Relaxed structures: InAs0.3125P0.6875/InP on In0.5625Ga0.4375As(001)

Each layer is strained to the substrate's lattice, and an alloy is one quasirandom cell.

Bulk InAs0.3125P0.6875, strained in its (001) plane (5 As, 16 In and 11 P atoms), relaxed in r2SCAN+rVV10:
32
Lattice="8.3382 0 0 0 8.3382 0 0 0 12.0094" pbc="T T T"
In 4.215 0 0.701
In 8.291 0.005 0.71
In 4.171 4.169 0.729
In 8.336 4.163 0.738
As 2.09 0.009 2.216
P 6.247 0.009 2.217
P 2.091 4.159 2.211
P 6.247 4.159 2.213
In 6.213 2.081 3.705
In 2.086 6.21 3.714
In 6.251 6.257 3.666
In 2.127 2.127 3.753
P 4.186 2.081 5.254
As 8.324 2.081 5.251
As 4.185 6.257 5.257
As 8.322 6.258 5.254
In 4.171 0.042 6.794
In 8.337 0.003 6.833
In 4.217 4.128 6.764
In 8.29 4.167 6.803
P 2.094 0.007 8.292
P 6.245 0.006 8.294
As 2.095 4.164 8.293
P 6.243 4.163 8.297
In 2.084 2.044 9.816
In 6.253 2.088 9.77
In 2.09 6.295 9.807
In 6.247 6.25 9.761
P 4.184 2.087 11.259
P 8.323 2.087 11.259
P 4.184 6.251 11.259
P 8.323 6.251 11.259

A superlattice of the two layers (9 As, 48 In and 39 P atoms), relaxed in r2SCAN:
96
Lattice="8.3382 0 0 0 8.3382 0 0 0 35.6382" pbc="T T T"
In 4.204 0.001 0.694
In 8.301 0.011 0.712
In 4.171 4.168 0.741
In 8.336 4.157 0.759
As 2.092 0.011 2.224
P 6.244 0.012 2.204
P 2.093 4.156 2.223
P 6.245 4.158 2.224
In 6.212 2.076 3.704
In 2.087 6.211 3.716
In 6.25 6.263 3.662
In 2.129 2.125 3.759
As 8.322 2.079 5.249
As 8.32 6.26 5.25
P 4.188 2.079 5.255
As 4.186 6.259 5.254
In -0.001 0.002 6.828
In 4.171 0.04 6.791
In 4.219 4.129 6.758
In 8.288 4.168 6.796
P 2.094 0.007 8.284
P 6.245 0.006 8.285
As 2.094 4.165 8.282
P 6.243 4.163 8.289
In 6.248 6.251 9.749
In 2.084 2.045 9.804
In 6.253 2.088 9.757
In 2.09 6.296 9.796
P 4.185 2.085 11.243
P 8.322 2.085 11.242
P 4.185 6.253 11.243
P 8.322 6.253 11.244
In 4.218 0 12.695
In 8.287 0.006 12.705
In 4.171 4.169 12.714
In 8.336 4.162 12.724
As 2.089 0.01 14.202
P 6.247 0.011 14.219
P 2.091 4.157 14.19
P 6.247 4.159 14.195
In 2.13 2.128 15.732
In 6.21 2.092 15.696
In 2.085 6.207 15.689
In 6.252 6.247 15.653
P 4.179 2.095 17.236
As 8.33 2.094 17.227
As 4.179 6.245 17.234
As 8.328 6.244 17.234
In 4.169 0.04 18.747
In 0.001 0.004 18.784
In 4.178 4.131 18.766
In 8.329 4.165 18.802
P 2.095 0.008 20.234
P 6.244 0.008 20.236
P 2.095 4.161 20.24
P 6.244 4.161 20.258
In 2.086 2.084 21.714
In 6.253 2.08 21.72
In 2.094 6.255 21.698
In 6.244 6.258 21.703
P 0.002 2.083 23.178
P 4.168 2.083 23.182
P 0.002 6.255 23.159
P 4.168 6.255 23.177
In 0 4.173 24.635
In 4.169 4.17 24.641
In 0.001 8.334 24.637
In 4.168 8.337 24.643
P 2.083 4.17 26.105
P 6.255 4.17 26.104
P 2.083 8.337 26.105
P 6.255 8.337 26.104
In 2.084 2.084 27.568
In 6.254 2.084 27.57
In 2.084 6.255 27.57
In 6.254 6.254 27.571
P 0.001 2.082 29.035
P 4.168 2.082 29.036
P 0.001 6.256 29.035
P 4.168 6.256 29.035
In 0 0 30.504
In 0.004 4.169 30.495
In 4.165 4.17 30.497
In 4.169 8.337 30.506
P 2.083 4.171 31.968
P 6.255 4.171 31.951
P 2.083 8.336 31.974
P 6.255 8.336 31.973
In 2.084 2.087 33.434
In 6.254 2.096 33.421
In 6.259 6.242 33.429
In 2.079 6.251 33.442
P 4.175 2.097 34.89
P 8.332 2.097 34.894
P 4.175 6.241 34.894
P 8.332 6.241 34.916
